Relaxed surfaces of Ta5CrWC5 (Cmmm)

Miller indices refer to the conventional cell with roughly a = 4.5 Å, b = 28.3 Å, c = 4.5 Å. A slab's termination, or an adsorbate's site, needn't be the most stable one. Unless it was free, the lattice is the bulk crystal's, which may come from another functional.

A (010) slab (20 C, 4 Cr, 20 Ta and 4 W atoms, net moment 0.4 μB), relaxed in r2SCAN with the first 32 atoms held:
48
Lattice="4.4555 0 0 0 4.463 0 0 0 40.9647" pbc="T T F"
C 2.228 0 11.831
Ta 0 0 11.881
C 0 2.232 11.896
Ta 2.228 2.232 11.894
W 2.228 0 13.887
Cr 0 2.232 13.885
Cr 0 0 15.163
W 2.228 2.232 15.161
C 0 0 17.152
Ta 2.228 0 17.154
Ta 0 2.232 17.167
C 2.228 2.232 17.217
Ta 0 0 19.359
C 2.228 0 19.366
C 0 2.232 19.367
Ta 2.228 2.232 19.357
C 0 0 21.598
Ta 2.228 0 21.598
Ta 0 2.232 21.598
C 2.228 2.232 21.598
Ta 0 0 23.837
C 2.228 0 23.83
C 0 2.232 23.829
Ta 2.228 2.232 23.839
C 0 0 26.044
Ta 2.228 0 26.042
Ta 0 2.232 26.029
C 2.228 2.232 25.979
Cr 0 0 28.033
W 2.228 2.232 28.035
W 2.228 0 29.309
Cr 0 2.232 29.311
C 2.228 0 7.398
C 0 2.232 7.376
Ta 0 0 7.581
Ta 2.228 2.232 7.58
C 0 0 9.665
Ta 2.228 0 9.718
Ta 0 2.232 9.712
C 2.228 2.232 9.665
Ta 0 0 31.207
Ta 2.228 2.232 31.215
C 0 2.232 31.326
C 2.228 0 31.391
Ta 2.228 0 33.39
Ta 0 2.232 33.365
C 0 0 33.544
C 2.228 2.232 33.536

A (100) slab (60 C, 12 Cr, 60 Ta and 12 W atoms), relaxed in r2SCAN:
144
Lattice="4.4555 0 0 0 28.296 0 0 0 26.0576" pbc="T T F"
C 2.228 9.74 7.306
C 2.228 18.556 7.306
C 0 0 7.401
C 2.228 2.231 7.4
C 0 4.44 7.37
C 0 11.916 7.395
C 2.228 14.148 7.376
C 0 16.38 7.395
C 0 23.856 7.37
C 2.228 26.065 7.4
W 2.228 7.695 7.471
W 2.228 20.601 7.471
Ta 2.228 0 7.603
Ta 0 2.216 7.596
Ta 2.228 4.359 7.577
Cr 0 6.423 7.609
Ta 0 9.79 7.582
Ta 2.228 11.93 7.582
Ta 0 14.148 7.582
Ta 2.228 16.366 7.582
Ta 0 18.506 7.582
Cr 0 21.873 7.609
Ta 2.228 23.937 7.577
Ta 0 26.08 7.596
Ta 0 0 9.738
C 2.228 0 9.681
C 0 2.232 9.675
Ta 2.228 2.22 9.731
C 2.228 4.378 9.667
Ta 0 4.456 9.731
W 2.228 6.475 9.673
Cr 0 7.683 9.724
Ta 2.228 9.647 9.693
C 0 9.72 9.655
Ta 0 11.943 9.72
C 2.228 11.894 9.653
C 0 14.148 9.655
Ta 2.228 14.148 9.718
Ta 0 16.353 9.72
C 2.228 16.402 9.653
C 0 18.576 9.655
Ta 2.228 18.649 9.693
Cr 0 20.613 9.724
W 2.228 21.821 9.673
Ta 0 23.84 9.731
C 2.228 23.918 9.667
C 0 26.064 9.675
Ta 2.228 26.076 9.731
Ta 2.228 0 11.891
C 2.228 2.243 11.947
Ta 0 2.255 11.893
C 0 4.455 11.94
Ta 2.228 4.461 11.889
Cr 0 6.445 11.94
W 2.228 7.71 11.922
Ta 0 9.705 11.875
C 2.228 9.766 11.917
C 0 11.913 11.93
Ta 2.228 11.899 11.864
Ta 0 14.148 11.867
C 2.228 14.148 11.933
C 0 16.383 11.93
Ta 2.228 16.397 11.864
C 2.228 18.53 11.917
Ta 0 18.591 11.875
W 2.228 20.586 11.922
Cr 0 21.851 11.94
C 0 23.841 11.94
Ta 2.228 23.835 11.889
Ta 0 26.041 11.893
C 2.228 26.053 11.947
C 0 0 11.953
C 2.228 0 14.125
C 0 2.235 14.128
C 2.228 4.382 14.141
W 2.228 6.438 14.136
Cr 0 7.703 14.117
C 0 9.693 14.118
C 2.228 11.905 14.111
C 0 14.148 14.105
C 2.228 16.391 14.111
C 0 18.603 14.118
Cr 0 20.593 14.117
W 2.228 21.858 14.136
C 2.228 23.914 14.141
C 0 26.061 14.128
Ta 0 0 14.191
Ta 2.228 2.249 14.194
Ta 0 4.443 14.183
Ta 2.228 9.687 14.168
Ta 0 11.893 14.164
Ta 2.228 14.148 14.166
Ta 0 16.403 14.164
Ta 2.228 18.609 14.168
Ta 0 23.853 14.183
Ta 2.228 26.047 14.194
Ta 2.228 0 16.34
Ta 0 2.205 16.338
Cr 0 6.465 16.334
Ta 0 9.692 16.327
Ta 2.228 11.928 16.327
Ta 0 14.148 16.319
Ta 2.228 16.368 16.327
Ta 0 18.604 16.327
Cr 0 21.831 16.334
Ta 0 26.091 16.338
C 0 0 16.402
C 2.228 2.254 16.405
C 0 4.429 16.402
Ta 2.228 4.501 16.365
W 2.228 7.673 16.385
C 2.228 9.77 16.39
C 0 11.916 16.383
C 2.228 14.148 16.377
C 0 16.38 16.383
C 2.228 18.526 16.39
W 2.228 20.623 16.385
Ta 2.228 23.795 16.365
C 0 23.867 16.402
C 2.228 26.042 16.405
Cr 0 7.725 18.448
Cr 0 20.571 18.448
Ta 0 0 18.476
Ta 2.228 2.218 18.475
Ta 0 4.358 18.476
Ta 2.228 9.789 18.481
Ta 0 11.932 18.462
Ta 2.228 14.148 18.454
Ta 0 16.364 18.462
Ta 2.228 18.507 18.481
Ta 0 23.938 18.476
Ta 2.228 26.078 18.475
W 2.228 6.453 18.586
W 2.228 21.843 18.586
C 2.228 0 18.682
C 0 2.232 18.662
C 0 9.708 18.688
C 2.228 11.917 18.658
C 0 14.148 18.657
C 2.228 16.379 18.658
C 0 18.588 18.688
C 0 26.064 18.662
C 2.228 4.408 18.752
C 2.228 23.888 18.752

A (001) slab (60 C, 12 Cr, 60 Ta and 12 W atoms), relaxed in r2SCAN with the first 48 atoms held:
144
Lattice="4.463 0 0 0 28.296 0 0 0 26.0388" pbc="T T F"
Ta 0 0 11.906
C 2.232 0 11.906
C 0 2.231 11.906
Ta 2.232 2.239 11.906
Ta 0 4.431 11.906
C 2.232 4.446 11.906
Cr 2.232 6.435 11.906
Cr 0 7.713 11.906
C 0 9.702 11.906
Ta 2.232 9.717 11.906
Ta 0 11.909 11.906
C 2.232 11.917 11.906
C 0 14.148 11.906
Ta 2.232 14.148 11.906
Ta 0 16.387 11.906
C 2.232 16.379 11.906
C 0 18.594 11.906
Ta 2.232 18.579 11.906
Cr 0 20.583 11.906
Cr 2.232 21.861 11.906
Ta 0 23.865 11.906
C 2.232 23.85 11.906
C 0 26.065 11.906
Ta 2.232 26.057 11.906
C 0 0 14.133
Ta 2.232 0 14.133
Ta 0 2.241 14.133
C 2.232 2.232 14.133
C 0 4.381 14.133
Ta 2.232 4.444 14.133
W 0 6.437 14.133
W 2.232 7.711 14.133
Ta 0 9.704 14.133
C 2.232 9.767 14.133
C 0 11.916 14.133
Ta 2.232 11.907 14.133
Ta 0 14.148 14.133
C 2.232 14.148 14.133
C 0 16.38 14.133
Ta 2.232 16.389 14.133
C 2.232 18.529 14.133
Ta 0 18.592 14.133
W 2.232 20.585 14.133
W 0 21.859 14.133
C 0 23.915 14.133
Ta 2.232 23.852 14.133
Ta 0 26.055 14.133
C 2.232 26.064 14.133
C 2.232 4.392 7.333
C 0 9.756 7.333
C 0 18.54 7.333
C 2.232 23.904 7.333
C 2.232 0 7.37
C 0 2.215 7.392
C 2.232 11.933 7.392
C 0 14.148 7.37
C 2.232 16.363 7.392
C 0 26.081 7.392
Cr 2.232 6.384 7.512
Cr 0 7.764 7.512
Cr 0 20.532 7.512
Cr 2.232 21.912 7.512
Ta 0 0 7.592
Ta 2.232 2.186 7.583
Ta 0 4.313 7.564
Ta 2.232 9.835 7.564
Ta 0 11.962 7.583
Ta 2.232 14.148 7.592
Ta 0 16.334 7.583
Ta 2.232 18.461 7.564
Ta 0 23.983 7.564
Ta 2.232 26.11 7.583
C 0 0 9.672
Ta 2.232 0 9.723
Ta 0 2.221 9.718
C 2.232 2.228 9.666
C 0 4.362 9.655
Ta 2.232 4.453 9.719
W 0 6.441 9.711
W 2.232 7.707 9.711
Ta 0 9.695 9.719
C 2.232 9.786 9.655
C 0 11.92 9.666
Ta 2.232 11.927 9.718
Ta 0 14.148 9.723
C 2.232 14.148 9.672
C 0 16.376 9.666
Ta 2.232 16.369 9.718
C 2.232 18.51 9.655
Ta 0 18.601 9.719
W 2.232 20.589 9.711
W 0 21.855 9.711
Ta 2.232 23.843 9.719
C 0 23.934 9.655
Ta 0 26.075 9.718
C 2.232 26.068 9.666
Ta 0 0 16.315
Ta 2.232 2.208 16.316
Ta 0 4.469 16.335
Cr 2.232 6.485 16.348
Cr 0 7.663 16.348
Ta 2.232 9.679 16.335
Ta 0 11.94 16.316
Ta 2.232 14.148 16.315
Ta 0 16.356 16.316
Ta 2.232 18.617 16.335
Cr 0 20.633 16.348
Cr 2.232 21.811 16.348
Ta 0 23.827 16.335
Ta 2.232 26.088 16.316
C 2.232 0 16.365
C 0 2.24 16.37
C 2.232 4.437 16.373
C 0 9.711 16.373
C 2.232 11.908 16.37
C 0 14.148 16.365
C 2.232 16.388 16.37
C 0 18.585 16.373
C 2.232 23.859 16.373
C 0 26.056 16.37
Ta 2.232 0 18.446
Ta 0 14.148 18.446
Ta 0 2.214 18.451
Ta 2.232 4.36 18.454
W 0 6.426 18.47
W 2.232 7.722 18.47
Ta 0 9.788 18.454
Ta 2.232 11.934 18.451
Ta 2.232 16.362 18.451
Ta 0 18.508 18.454
W 2.232 20.574 18.47
W 0 21.87 18.47
Ta 2.232 23.936 18.454
Ta 0 26.082 18.451
C 2.232 2.227 18.638
C 0 11.921 18.638
C 0 16.375 18.638
C 2.232 26.069 18.638
C 0 0 18.652
C 0 4.388 18.713
C 2.232 9.76 18.713
C 2.232 14.148 18.652
C 2.232 18.536 18.713
C 0 23.908 18.713
